Relaxed surfaces of Cu2SnSe2S (Cmc21)

Miller indices refer to the conventional cell with roughly a = 12.0 Å, b = 6.9 Å, c = 6.6 Å. A slab's termination, or an adsorbate's site, needn't be the most stable one. Unless it was free, the lattice is the bulk crystal's, which may come from another functional.

A (100) slab (8 Cu, 4 S, 8 Se and 4 Sn atoms), relaxed in r2SCAN:
24
Lattice="6.5466 0 0 0 6.8368 0 0 0 24.4245" pbc="T T F"
Se 5.665 1.122 7.092
Se 2.392 5.714 7.092
Cu 3.474 0.833 7.88
Cu 0.201 6.004 7.88
Sn 6.462 2.183 9.229
Sn 3.188 4.654 9.229
S 2.468 2.232 9.265
S 5.741 4.605 9.265
Cu 3.242 1.177 11.125
Cu 6.516 5.66 11.125
Se 5.635 1.069 11.356
Se 2.361 5.768 11.356
Se 2.361 2.349 13.068
Se 5.635 4.487 13.068
Cu 6.516 2.242 13.299
Cu 3.242 4.595 13.299
Sn 3.188 1.235 15.196
S 5.741 1.187 15.16
Sn 6.462 5.601 15.196
S 2.468 5.65 15.16
Cu 0.201 2.586 16.545
Cu 3.474 4.251 16.545
Se 2.392 2.296 17.333
Se 5.665 4.541 17.333

A (001) slab (8 Cu, 4 S, 8 Se and 4 Sn atoms), relaxed in r2SCAN with the first 12 atoms held:
24
Lattice="6.8544 0 0 3.4447 5.9259 0 0 0 24.9737" pbc="T T F"
Se 2.355 0.122 10.413
Se 9.011 3.951 10.413
S 5.757 1.907 10.534
Cu 4.626 0.085 11.287
Cu 7.9 1.97 11.287
Sn 4.546 4.011 11.257
Se 1.289 1.975 13.687
Se 7.944 5.804 13.687
S 4.542 4.019 13.807
Sn 5.753 1.915 14.531
Cu 2.399 3.956 14.56
Cu 5.673 5.84 14.56
Se 1.277 1.983 7.132
Se 7.943 5.819 7.132
S 4.534 4.034 7.361
Sn 5.708 1.992 7.903
Cu 2.359 3.962 7.961
Cu 5.688 5.878 7.961
S 5.772 1.881 17.022
Se 2.368 3.861 16.986
Se 5.771 5.819 16.986
Cu 1.136 1.888 17.171
Cu 8.096 5.893 17.171
Sn 4.632 3.862 18.397

A (310) slab (12 Cu, 6 S, 12 Se and 6 Sn atoms), relaxed in r2SCAN:
36
Lattice="6.5466 0 0 0 11.8518 0 0 0 22.481" pbc="T T F"
Sn 6.463 7.902 6.768
Se 2.374 0.17 7.178
Se 2.469 4.006 7.182
S 2.49 7.855 7.338
Cu 0.309 3.992 7.889
Cu 0.186 11.774 7.928
Se 5.595 2.019 8.232
Cu 3.29 5.901 8.309
Cu 3.152 2.126 8.415
Se 5.68 5.936 8.441
Sn 3.184 9.944 8.403
S 5.708 9.878 8.435
S 2.528 1.918 10.645
Sn 6.508 1.925 10.633
Se 2.382 6.071 10.577
Cu 6.514 9.903 10.576
Cu 6.539 5.893 10.683
Se 2.369 9.897 10.83
Se 5.642 7.911 11.651
Cu 3.266 0.064 11.798
Sn 3.235 4.031 11.848
S 5.801 4.039 11.836
Cu 3.24 7.905 11.905
Se 5.655 11.737 11.904
Se 2.407 0.02 14.04
S 2.435 7.93 14.046
Cu 6.425 3.83 14.066
Sn 6.457 7.864 14.078
Cu 0.016 0.056 14.172
Se 2.321 3.937 14.249
Cu 3.582 1.964 14.592
Cu 3.459 6.034 14.553
S 5.763 9.953 15.143
Se 5.743 1.951 15.299
Se 5.648 5.787 15.303
Sn 3.19 9.906 15.713

A (010) slab (12 Cu, 6 S, 12 Se and 6 Sn atoms), relaxed in r2SCAN:
36
Lattice="6.5466 0 0 0 11.8823 0 0 0 22.3975" pbc="T T F"
Sn 3.362 5.941 6.99
Se 5.668 2.113 7.084
Se 5.668 9.769 7.084
S 5.771 5.941 7.481
Cu 3.488 1.968 7.895
Cu 3.488 9.914 7.895
Sn 6.443 0 8.207
S 2.49 0 8.304
Cu 6.492 4.018 8.315
Cu 6.492 7.864 8.315
Se 2.352 3.944 8.438
Se 2.352 7.938 8.438
Se 5.627 3.816 10.569
Cu 3.245 4.034 10.65
Cu 3.245 7.849 10.65
Se 5.627 8.066 10.569
Sn 3.239 0 10.719
S 5.79 0 10.68
Cu 6.518 1.907 11.748
S 2.517 5.941 11.718
Sn 6.512 5.941 11.678
Cu 6.518 9.975 11.748
Se 2.354 2.125 11.828
Se 2.354 9.757 11.828
Se 5.626 1.997 13.959
Se 5.626 9.885 13.959
Cu 3.219 1.923 14.082
S 5.763 5.941 14.093
Cu 3.219 9.959 14.082
Sn 3.17 5.941 14.191
Cu 0.214 3.973 14.502
Cu 0.214 7.909 14.502
S 2.498 0 14.916
Se 2.395 3.828 15.314
Se 2.395 8.054 15.314
Sn 0.088 0 15.408
